Relaxed structures from a DFT study of Cu on Ga's site at the As core of the 90° Shockley partial in GaAs (F-43m)

They can include metastable forms and reference structures, such as a clean host or a free molecule. Learned potentials proposed many of the starting structures, and made any amorphous part.

The defect in the dipole's cell (As288CuGa287), relaxed in r2SCAN:
576
Lattice="19.6274 -19.6999 0.0151 21.968 19.6999 -0.0305 0 0 16.0337" pbc="T T T"
Ga 22.717 -15.99 0.009
As 15.662 -13.545 0.025
As 22.617 -13.535 0.007
Ga 17.971 -12.72 0.013
As 10.981 -10.252 0.02
As 17.962 -10.254 0.01
Ga 13.31 -9.421 0.005
Ga 20.276 -9.436 0.006
As 20.319 -6.975 0.006
As 27.202 -6.987 0.001
Ga 22.635 -6.152 0.003
Ga 29.507 -6.192 0.02
Ga 8.602 -6.125 0.015
Ga 15.699 -6.143 0.002
As 8.508 -3.66 0.016
As 15.825 -3.683 -0.002
As 22.758 -3.692 0
As 29.568 -3.739 0.014
Ga 3.813 -2.872 0.011
Ga 18.185 -2.869 0.002
Ga 25.079 -2.862 -0.006
As 18.522 -0.423 0.001
Ga 1.107 0.422 0.01
As 21.14 2.873 -0.005
As 14.354 3.002 -0.005
Ga 23.476 3.707 -0.008
Ga 16.643 3.756 -0.002
As 30.625 6.087 0.039
As 16.711 6.189 0.006
As 23.588 6.162 -0.003
Ga 19.009 6.994 -0.002
Ga 25.925 6.968 0.004
As 12.133 9.414 -0.01
As 19.026 9.44 0.003
As 25.955 9.433 -0.002
Ga 14.431 10.213 0.028
Ga 28.286 10.249 0.012
Ga 21.327 10.265 -0.006
As 21.284 12.72 -0.011
As 28.253 12.721 -0.007
Ga 16.689 13.473 -0.01
Ga 23.589 13.54 -0.013
As 23.476 15.998 -0.024
Ga 18.849 16.805 -0.024
As 3.46 -0.417 0.063
Ga 7.894 0.42 0.066
As 35.415 2.838 0.098
Ga 30.615 3.587 0.148
Ga 32.977 6.947 0.06
As 14.404 12.648 0.07
Ga 31.878 -2.99 0.219
Ga 13.895 0.619 0.25
As 32.435 -0.612 0.737
Ga 11.629 0.614 1.323
As 34.739 -0.592 1.733
Ga 12.177 -6.061 1.947
As 12.236 -3.57 1.86
As 28.787 -0.483 1.948
Ga 24.323 0.428 1.932
As 10.965 2.933 1.901
As 16.966 -16.811 2.005
Ga 19.263 -15.988 2.011
As 19.159 -13.535 2.01
As 26.041 -13.5 1.99
Ga 14.394 -12.763 2.016
Ga 21.459 -12.714 2.008
As 14.465 -10.266 2.01
As 21.432 -10.259 2.006
As 28.305 -10.254 1.992
Ga 30.615 -9.5 2.003
Ga 9.828 -9.397 2.03
Ga 16.788 -9.436 2.014
Ga 23.732 -9.432 2.007
As 30.607 -7.076 2.009
As 16.839 -6.964 2.019
As 23.764 -6.981 2.005
As 9.829 -6.899 2.016
Ga 19.172 -6.153 2.012
Ga 26.069 -6.173 2.001
As 5.025 -3.676 2.023
As 19.302 -3.691 2.017
As 26.161 -3.72 1.997
Ga 35.105 -3.001 2.003
Ga 21.639 -2.858 2.002
Ga 28.465 -2.93 2.011
Ga 14.673 -2.819 1.982
As 21.964 -0.41 1.983
Ga 17.487 0.426 2.025
Ga 39.267 0.444 1.963
As 4.236 2.876 1.998
As 17.715 2.878 2.004
As 24.633 2.872 1.986
Cu 34.108 3.568 1.983
Ga 20.024 3.704 2.002
Ga 27.014 3.661 1.996
Ga 6.487 3.763 1.961
Ga 13.212 3.823 1.976
As 34.097 5.973 1.997
As 27.098 6.133 2
As 13.268 6.24 2.005
As 20.131 6.157 2.003
Ga 29.459 6.925 2.041
Ga 8.699 7.017 1.95
Ga 15.577 6.988 2.011
Ga 22.444 6.986 2.002
As 15.581 9.422 2.027
As 22.477 9.444 2
As 29.472 9.422 2.014
Ga 17.874 10.245 2.008
Ga 24.796 10.264 2.001
As 17.833 12.69 2.006
As 24.765 12.728 1.994
Ga 20.12 13.527 1.995
Ga 27.084 13.559 2
As 20.006 15.978 1.981
Ga 22.285 16.817 1.977
As 21.965 19.273 1.976
Ga 32.892 -6.287 2.116
Ga 7.344 -2.806 2.06
As 15.185 -0.4 2.063
Ga 4.635 0.43 2.058
As 32.858 -3.861 2.24
As 7.024 -0.349 2.199
As 31.795 2.771 2.15
Ga 31.012 0.466 2.437
As 11.756 -0.364 3.66
Ga 11.173 -2.764 3.917
As 38.078 -0.429 3.91
Ga 27.642 0.408 3.897
Ga 35.698 0.489 3.884
As 35.372 2.898 3.884
Ga 9.856 3.81 3.933
As 9.844 6.237 3.948
Ga 32.98 6.934 3.948
As 20.435 -16.822 4.012
Ga 22.72 -15.987 4.015
As 15.661 -13.555 3.999
As 22.611 -13.539 4.012
Ga 17.971 -12.727 4.01
Ga 24.9 -12.716 4.007
As 10.982 -10.261 4.03
As 17.964 -10.263 4.011
As 24.861 -10.272 4.008
Ga 27.156 -9.474 4
Ga 13.3 -9.394 3.999
Ga 20.278 -9.443 4.011
As 20.323 -6.983 4.01
As 27.157 -7.042 4.006
As 13.324 -6.898 3.985
Ga 29.467 -6.327 4.012
Ga 22.635 -6.154 4.007
Ga 15.678 -6.113 4.019
Ga 8.675 -6.017 4.027
As 29.46 -3.916 4
As 36.236 -3.761 4.024
As 22.755 -3.698 4.004
As 15.775 -3.642 4.03
As 8.694 -3.502 4.029
Ga 3.788 -2.884 4.016
Ga 18.156 -2.851 4.017
Ga 25.071 -2.875 3.998
As 3.449 -0.427 4.015
As 25.34 -0.424 3.972
Ga 1.122 0.427 3.991
Ga 20.865 0.425 4.017
As 28.142 2.826 4.027
As 14.289 2.882 3.963
As 21.151 2.874 4.003
As 7.571 2.993 3.987
Ga 16.587 3.695 4.004
Ga 23.489 3.702 3.995
Ga 37.693 3.671 3.98
As 16.684 6.146 4.014
As 23.601 6.163 4
Ga 12.137 7.024 4.006
Ga 18.988 6.966 4.006
Ga 25.938 6.978 4
As 12.128 9.448 4.011
As 19.015 9.417 4.007
As 25.976 9.452 4
Ga 14.44 10.202 4.039
Ga 21.316 10.251 4.004
Ga 28.312 10.287 4.008
As 21.275 12.706 3.999
As 28.309 12.777 3.998
Ga 16.69 13.494 4.016
Ga 23.578 13.529 3.995
As 23.458 15.985 3.984
Ga 18.852 16.828 3.977
As 18.508 -0.405 4.067
Ga 14.058 0.416 4.056
Ga 30.586 3.586 4.081
As 30.619 6.086 4.068
As 14.423 12.628 4.078
Ga 31.667 -3.024 4.241
Ga 8.053 0.608 4.265
As 31.147 -0.625 4.756
Ga 10.313 0.608 5.343
As 28.848 -0.623 5.758
As 34.784 -0.475 5.913
Ga 39.246 0.427 5.918
As 10.943 2.928 5.914
As 16.964 -16.822 6.006
Ga 19.266 -15.995 6.017
As 19.153 -13.54 6.016
As 26.04 -13.499 6.024
Ga 14.498 -12.719 6.003
Ga 21.456 -12.721 6.018
As 21.426 -10.265 6.017
As 28.307 -10.255 6.004
As 14.48 -10.241 6.002
Ga 30.61 -9.477 6.032
Ga 9.825 -9.402 6.027
Ga 16.806 -9.43 6.012
Ga 23.726 -9.441 6.011
As 30.604 -7.051 6.039
As 16.85 -6.966 6.01
As 23.752 -6.993 6.013
As 9.828 -6.905 6.03
Ga 19.181 -6.154 6.012
Ga 26.057 -6.201 6.012
Ga 12.173 -6.062 6.008
As 26.126 -3.756 6.011
As 5.003 -3.702 6.013
As 19.31 -3.695 6.01
As 12.226 -3.567 6.005
Ga 28.427 -3.024 5.985
Ga 21.647 -2.864 6.01
Ga 35.079 -2.931 6.011
Ga 7.313 -2.827 6.014
As 21.974 -0.417 6.016
Ga 4.477 0.431 6.041
Ga 24.3 0.438 5.996
As 4.231 2.885 6.005
As 17.696 2.869 6.013
As 24.614 2.881 6.01
Ga 13.234 3.727 5.974
Ga 20.018 3.692 6.005
Ga 26.977 3.691 5.998
Ga 34.29 3.659 5.97
Ga 6.496 3.764 6.017
As 20.127 6.15 6.01
As 34.152 6.135 5.99
As 13.257 6.171 5.995
As 27.086 6.154 6.013
Ga 8.704 7.01 5.968
Ga 15.558 6.968 6.019
Ga 22.443 6.975 6.004
Ga 29.441 6.955 6.033
As 15.576 9.406 6.039
As 22.475 9.434 6.006
As 29.464 9.44 6.021
Ga 17.873 10.227 6.011
Ga 24.793 10.251 6.004
As 17.841 12.67 6.007
As 24.757 12.714 5.998
Ga 20.12 13.531 6
Ga 27.074 13.537 5.996
As 20.007 15.987 5.985
Ga 22.289 16.825 5.987
As 21.978 19.283 5.962
Ga 32.9 -6.281 6.092
Ga 14.637 -2.79 6.057
As 6.77 -0.408 6.096
Ga 17.329 0.426 6.069
As 31.929 2.832 6.132
As 32.867 -3.851 6.168
As 14.931 -0.338 6.195
Ga 32.554 0.452 6.445
As 10.187 -0.394 7.665
Ga 10.825 -2.791 7.918
As 25.504 -0.42 7.937
Ga 27.906 0.419 7.893
Ga 35.928 0.395 7.873
Ga 9.871 3.78 7.931
As 20.437 -16.823 8.021
Ga 22.723 -15.989 8.025
As 15.675 -13.537 8.02
As 22.619 -13.534 8.022
Ga 17.99 -12.715 8.024
Ga 24.899 -12.674 8.017
As 10.983 -10.264 8.036
As 17.964 -10.252 8.023
As 24.876 -10.233 8.017
Ga 13.313 -9.428 8.011
Ga 20.28 -9.435 8.022
Ga 27.179 -9.432 8.008
As 20.32 -6.974 8.022
As 27.201 -6.987 8.017
As 13.352 -6.947 7.992
Ga 22.637 -6.151 8.019
Ga 29.506 -6.195 8.036
Ga 8.602 -6.126 8.034
Ga 15.699 -6.147 8.018
As 36.227 -3.793 7.999
As 8.507 -3.661 8.035
As 15.824 -3.686 8.015
As 22.761 -3.691 8.018
As 29.564 -3.74 8.029
Ga 3.814 -2.872 8.028
Ga 18.184 -2.871 8.02
Ga 25.083 -2.86 8.01
As 18.523 -0.425 8.019
As 38.23 -0.438 7.959
Ga 1.11 0.422 8.025
Ga 20.849 0.425 8.003
As 35.45 2.825 8.009
As 7.624 2.89 7.999
As 21.14 2.872 8.014
As 28.195 2.856 7.979
As 14.354 3.002 8.012
Ga 23.476 3.707 8.012
Ga 37.758 3.702 7.996
Ga 16.642 3.756 8.015
As 30.611 6.097 8.044
As 9.837 6.21 7.966
As 16.711 6.189 8.023
As 23.588 6.162 8.015
Ga 32.956 6.938 7.999
Ga 12.138 6.986 7.997
Ga 19.008 6.995 8.015
Ga 25.925 6.969 8.017
As 12.133 9.414 8.006
As 19.026 9.44 8.019
As 25.954 9.433 8.015
Ga 14.431 10.212 8.044
Ga 28.284 10.249 8.025
Ga 21.326 10.264 8.01
As 21.285 12.719 8.006
As 28.252 12.72 8.011
Ga 16.69 13.469 8.005
Ga 23.589 13.54 8.003
As 23.477 15.998 7.992
Ga 18.849 16.801 7.993
As 3.462 -0.417 8.08
Ga 7.895 0.42 8.082
Ga 30.614 3.607 8.085
As 14.404 12.648 8.085
Ga 31.877 -3.007 8.23
Ga 13.895 0.619 8.268
As 32.434 -0.621 8.735
Ga 11.629 0.615 9.337
As 34.727 -0.617 9.752
As 12.235 -3.574 9.877
Ga 24.329 0.428 9.948
As 10.964 2.933 9.918
As 16.989 -16.817 10.022
Ga 19.288 -15.984 10.027
As 19.166 -13.532 10.027
As 26.041 -13.5 10.007
Ga 14.472 -12.758 10.032
Ga 21.467 -12.711 10.025
As 14.464 -10.269 10.026
As 21.435 -10.257 10.023
As 28.305 -10.254 10.009
Ga 30.615 -9.502 10.02
Ga 9.826 -9.408 10.046
Ga 16.795 -9.441 10.031
Ga 23.735 -9.43 10.024
As 30.606 -7.077 10.026
As 16.837 -6.968 10.036
As 23.767 -6.978 10.022
As 9.83 -6.908 10.033
Ga 19.173 -6.155 10.029
Ga 26.072 -6.17 10.018
Ga 12.176 -6.065 9.964
As 5.026 -3.677 10.04
As 19.302 -3.693 10.034
As 26.166 -3.715 10.015
Ga 35.107 -3.032 10.022
Ga 21.641 -2.858 10.019
Ga 28.473 -2.927 10.03
Ga 14.672 -2.821 9.999
As 28.793 -0.473 9.965
As 21.968 -0.41 10
Ga 17.486 0.425 10.042
Ga 39.274 0.433 9.981
As 4.239 2.876 10.014
As 17.713 2.877 10.021
As 24.642 2.873 10.003
Ga 34.175 3.562 10.02
Ga 20.021 3.704 10.019
Ga 27.025 3.663 10.014
Ga 6.49 3.764 9.977
Ga 13.211 3.824 9.992
As 27.097 6.134 10.017
As 34.103 6.066 10.011
As 13.268 6.24 10.021
As 20.131 6.157 10.02
Ga 8.699 7.017 9.967
Ga 15.576 6.988 10.028
Ga 22.444 6.986 10.019
As 15.581 9.422 10.043
As 22.477 9.444 10.017
As 29.469 9.421 10.031
Ga 17.875 10.243 10.024
Ga 24.795 10.265 10.018
As 17.834 12.689 10.022
As 24.765 12.728 10.011
Ga 20.12 13.525 10.011
Ga 27.084 13.558 10.017
As 20.007 15.977 9.997
Ga 22.287 16.815 9.994
As 21.971 19.272 9.994
Ga 32.892 -6.295 10.133
Ga 7.344 -2.806 10.077
As 15.184 -0.402 10.08
Ga 4.637 0.431 10.074
Ga 29.453 6.928 10.058
As 7.025 -0.349 10.215
As 31.717 2.771 10.157
As 32.853 -3.867 10.257
Ga 31.044 0.397 10.473
As 11.754 -0.365 11.676
Ga 11.171 -2.765 11.933
As 38.083 -0.431 11.927
Ga 27.65 0.408 11.922
Ga 35.691 0.418 11.893
Ga 9.856 3.81 11.95
As 20.444 -16.822 12.03
Ga 22.727 -15.986 12.032
As 15.672 -13.549 12.036
As 22.613 -13.538 12.031
Ga 17.989 -12.724 12.032
Ga 24.901 -12.715 12.025
As 10.984 -10.274 12.047
As 17.966 -10.262 12.031
As 24.862 -10.271 12.026
Ga 27.157 -9.473 12.017
Ga 13.304 -9.402 12.027
Ga 20.282 -9.442 12.029
As 20.324 -6.983 12.028
As 27.158 -7.041 12.023
As 13.323 -6.906 12.002
Ga 29.468 -6.328 12.03
Ga 22.637 -6.153 12.025
Ga 15.677 -6.117 12.037
Ga 8.674 -6.019 12.042
As 29.461 -3.915 12.02
As 36.237 -3.767 12.046
As 22.758 -3.697 12.021
As 15.774 -3.646 12.046
As 8.694 -3.504 12.044
Ga 3.788 -2.885 12.033
Ga 18.155 -2.852 12.034
Ga 25.075 -2.873 12.016
As 3.452 -0.427 12.032
As 25.346 -0.421 11.99
Ga 1.126 0.426 12.009
Ga 20.865 0.425 12.033
As 28.16 2.828 12.044
As 14.288 2.882 11.98
As 21.152 2.874 12.018
As 35.422 2.855 12.013
As 7.572 2.993 12.005
Ga 16.586 3.695 12.02
Ga 23.49 3.702 12.01
Ga 37.757 3.688 11.994
As 16.683 6.146 12.031
As 9.843 6.237 11.965
As 23.601 6.163 12.017
Ga 32.958 6.923 12.042
Ga 12.137 7.023 12.023
Ga 18.987 6.966 12.023
Ga 25.939 6.979 12.021
As 12.128 9.447 12.028
As 19.014 9.417 12.024
As 25.975 9.452 12.018
Ga 21.315 10.251 12.021
Ga 28.31 10.285 12.029
As 21.275 12.706 12.015
As 28.309 12.775 12.015
Ga 16.691 13.486 12.034
Ga 23.578 13.529 12.012
As 23.459 15.985 12.001
Ga 18.852 16.821 11.994
As 18.508 -0.406 12.084
Ga 14.056 0.416 12.072
As 30.606 6.088 12.095
Ga 14.44 10.2 12.056
As 14.423 12.627 12.096
Ga 30.601 3.598 12.174
Ga 31.671 -3.033 12.264
Ga 8.052 0.608 12.281
As 31.16 -0.631 12.796
Ga 10.314 0.609 13.362
As 28.851 -0.62 13.783
As 34.785 -0.483 13.939
Ga 39.247 0.425 13.947
As 10.943 2.929 13.931
As 16.969 -16.824 14.033
Ga 19.268 -15.996 14.031
As 19.153 -13.54 14.042
As 26.04 -13.499 14.042
Ga 21.456 -12.721 14.037
As 21.426 -10.265 14.036
As 28.307 -10.255 14.021
As 14.481 -10.242 14.028
Ga 30.609 -9.478 14.049
Ga 16.806 -9.43 14.035
Ga 23.726 -9.441 14.028
As 16.85 -6.966 14.028
As 23.753 -6.992 14.031
As 9.828 -6.906 14.043
Ga 19.181 -6.154 14.03
Ga 26.058 -6.2 14.029
Ga 12.173 -6.063 14.025
As 26.127 -3.755 14.029
As 5.003 -3.702 14.03
As 19.31 -3.695 14.026
As 12.226 -3.568 14.019
Ga 28.428 -3.022 14.006
Ga 21.647 -2.864 14.026
Ga 35.08 -2.936 14.034
Ga 7.313 -2.828 14.03
As 21.973 -0.417 14.031
Ga 24.298 0.439 14.012
As 4.231 2.886 14.025
As 17.696 2.869 14.028
As 24.617 2.881 14.022
Ga 13.234 3.727 13.991
Ga 20.017 3.692 14.02
Ga 26.982 3.69 14.022
Ga 6.496 3.764 14.035
As 20.127 6.15 14.026
As 13.257 6.171 14.012
As 27.087 6.153 14.032
Ga 8.704 7.01 13.985
Ga 15.558 6.967 14.036
Ga 22.443 6.975 14.021
As 22.475 9.434 14.023
As 29.464 9.437 14.041
Ga 17.873 10.226 14.029
Ga 24.793 10.251 14.022
As 17.841 12.669 14.027
As 24.757 12.714 14.015
Ga 20.12 13.531 14.017
Ga 27.074 13.537 14.013
As 20.007 15.986 14.003
Ga 22.289 16.824 14.004
As 21.979 19.282 13.976
Ga 14.5 -12.719 14.05
Ga 9.824 -9.404 14.051
As 30.604 -7.051 14.057
Ga 32.9 -6.282 14.111
Ga 14.637 -2.791 14.073
As 6.772 -0.408 14.113
Ga 4.478 0.432 14.058
Ga 17.329 0.427 14.085
Ga 34.296 3.661 14.112
As 34.154 6.136 14.05
Ga 29.443 6.951 14.084
As 15.576 9.406 14.057
As 32.867 -3.853 14.193
As 14.931 -0.338 14.211
As 31.931 2.836 14.194
Ga 32.563 0.455 14.491
As 10.186 -0.394 15.684
Ga 10.826 -2.791 15.934
Ga 27.892 0.422 15.923
Ga 35.936 0.456 15.875
Ga 9.87 3.78 15.949
As 20.43 -16.823 16.041
Ga 24.897 -12.675 16.034
As 24.875 -10.233 16.034
Ga 27.179 -9.432 16.025
As 13.353 -6.941 16.008
As 36.227 -3.791 16.022
As 25.495 -0.423 15.954
As 38.221 -0.441 15.978
Ga 20.849 0.426 16.018
As 7.624 2.89 16.017
As 28.186 2.855 15.998
Ga 37.699 3.681 16.005
As 9.838 6.21 15.984
Ga 12.138 6.986 16.014
